Relaxed surfaces of WN3Ca3 (Cmcm)

Miller indices refer to the conventional cell with roughly a = 8.7 Å, b = 10.4 Å, c = 5.1 Å. A slab's termination, or an adsorbate's site, needn't be the most stable one. Unless it was free, the lattice is the bulk crystal's, which may come from another functional.

A (010) slab (12 Ca, 12 N and 4 W atoms, net moment 2 μB), relaxed in r2SCAN:
28
Lattice="5.1673 0 0 0 8.5822 0 0 0 23.1501" pbc="T T F"
Ca 1.292 0 7.457
Ca 3.875 2.419 7.594
Ca 3.875 6.163 7.594
N 3.875 0 7.745
N 1.292 2.493 7.766
N 1.292 6.09 7.766
W 1.292 4.291 8.38
W 3.875 0 9.587
N 3.875 1.737 10.329
N 1.292 4.291 10.253
N 3.875 6.846 10.329
Ca 1.292 1.841 10.366
Ca 1.292 6.741 10.366
Ca 3.875 4.291 10.45
Ca 1.292 4.291 12.7
N 1.292 1.737 12.821
Ca 3.875 1.841 12.784
Ca 3.875 6.741 12.784
N 1.292 6.846 12.821
N 3.875 4.291 12.897
W 1.292 0 13.563
W 3.875 4.291 14.771
N 1.292 0 15.405
N 3.875 2.493 15.384
N 3.875 6.09 15.384
Ca 1.292 2.419 15.556
Ca 1.292 6.163 15.556
Ca 3.875 0 15.693

A (001) slab (18 Ca, 18 N and 6 W atoms, net moment 0.1 μB), relaxed in r2SCAN:
42
Lattice="6.7512 0 0 -1.2962 6.6256 0 0 0 27.9382" pbc="T T F"
Ca 3.578 2.613 7.516
W 0.259 5.345 7.544
N 2.043 0.527 7.607
Ca 0.269 2.161 7.574
N 1.693 4.164 7.594
N 5.33 4.52 7.607
Ca 3.386 5.946 7.574
Ca 2.074 0.66 10.113
W 5.193 1.283 10.116
N 0.118 2.157 10.073
N 3.734 2.484 10.065
Ca 1.841 4.042 10.109
Ca 5.206 4.463 10.113
N 3.361 6.096 10.073
N 2.096 0.538 12.679
Ca 0.258 2.163 12.682
Ca 3.61 2.586 12.677
N 1.704 4.156 12.675
N 5.33 4.465 12.679
W 0.253 5.35 12.691
Ca 3.382 5.957 12.682
W 5.202 1.276 15.247
Ca 2.073 0.669 15.256
N 0.125 2.16 15.259
N 3.751 2.47 15.263
Ca 1.845 4.04 15.261
Ca 5.197 4.463 15.256
N 3.359 6.088 15.259
Ca 0.249 2.162 17.825
Ca 3.614 2.583 17.829
W 0.262 5.343 17.822
Ca 3.381 5.966 17.825
N 2.094 0.53 17.865
N 1.721 4.141 17.873
N 5.337 4.469 17.865
N 0.125 2.106 20.331
N 3.762 2.461 20.344
N 3.412 6.099 20.331
Ca 2.069 0.679 20.364
W 5.196 1.28 20.394
Ca 1.877 4.013 20.422
Ca 5.186 4.465 20.364

A (100) slab (18 Ca, 18 N and 6 W atoms, net moment 3.7 μB), relaxed in r2SCAN:
42
Lattice="5.1673 0 0 0 10.4239 0 0 0 27.2616" pbc="T T F"
Ca 1.292 4.086 7.403
Ca 3.875 6.337 7.403
N 3.875 4.096 7.735
N 1.292 6.328 7.735
W 3.875 3.136 9.322
W 1.292 7.288 9.322
Ca 1.292 1.087 9.447
Ca 3.875 9.337 9.447
N 3.875 1.271 9.45
N 1.292 9.153 9.45
N 3.875 3.946 11.021
N 1.292 6.478 11.021
Ca 1.292 4.043 11.137
Ca 3.875 6.381 11.137
Ca 3.875 1.185 11.848
Ca 1.292 9.239 11.848
N 1.292 1.269 11.912
N 3.875 9.155 11.912
W 1.292 2.044 13.631
N 1.292 3.925 13.631
Ca 3.875 4.076 13.631
Ca 1.292 6.348 13.631
N 3.875 6.499 13.631
W 3.875 8.38 13.631
N 1.292 1.269 15.35
N 3.875 9.155 15.35
Ca 3.875 1.185 15.413
Ca 1.292 9.239 15.413
Ca 1.292 4.043 16.124
Ca 3.875 6.381 16.124
N 3.875 3.946 16.24
N 1.292 6.478 16.24
Ca 1.292 1.087 17.814
N 3.875 1.271 17.811
N 1.292 9.153 17.811
Ca 3.875 9.337 17.814
W 3.875 3.136 17.94
W 1.292 7.288 17.94
N 3.875 4.096 19.527
N 1.292 6.328 19.527
Ca 1.292 4.086 19.859
Ca 3.875 6.337 19.859

A (111) slab (18 Ca, 18 N and 6 W atoms, net moment 4 μB), relaxed in r2SCAN:
42
Lattice="6.7512 0 0 1.2962 8.4023 0 0 0 26.6252" pbc="T T F"
Ca 1.557 2.789 7.621
Ca 4.962 2.323 7.866
N 5.869 6.369 8.233
Ca 3.531 5.717 8.531
N 3.01 1.296 8.831
N 6.689 1.054 8.992
W 6.504 4.923 9.072
N 1.586 4.45 9.383
W 1.584 0.322 9.484
Ca 6.018 8.121 9.726
N 5.038 3.969 9.772
N 3.358 7.232 10.524
Ca 3.108 2.929 10.693
Ca 6.44 2.446 11.071
Ca 1.6 5.937 11.541
Ca 4.931 5.556 11.852
N 4.638 1.18 11.99
Ca 2.143 0.293 12.68
N 2.995 4.372 12.798
N 6.579 4.028 13.067
W 6.503 8.157 13.072
W 1.545 3.423 13.553
N 1.469 7.552 13.558
N 5.052 7.208 13.827
Ca 4.608 2.885 13.945
N 2.113 1.997 14.635
Ca 3.116 6.024 14.773
Ca 6.447 5.643 15.084
Ca 0.312 0.732 15.554
Ca 3.643 0.249 15.932
N 4.689 4.348 16.101
Ca 2.03 3.459 16.899
N 3.009 7.611 16.853
W 5.167 2.856 17.141
N 6.461 7.131 17.242
N 6.814 2.123 17.634
W 1.543 6.657 17.554
N 3.741 1.882 17.794
Ca 4.517 5.863 18.094
N 2.178 5.212 18.393
Ca 1.79 0.855 18.759
Ca 5.194 0.389 19.005
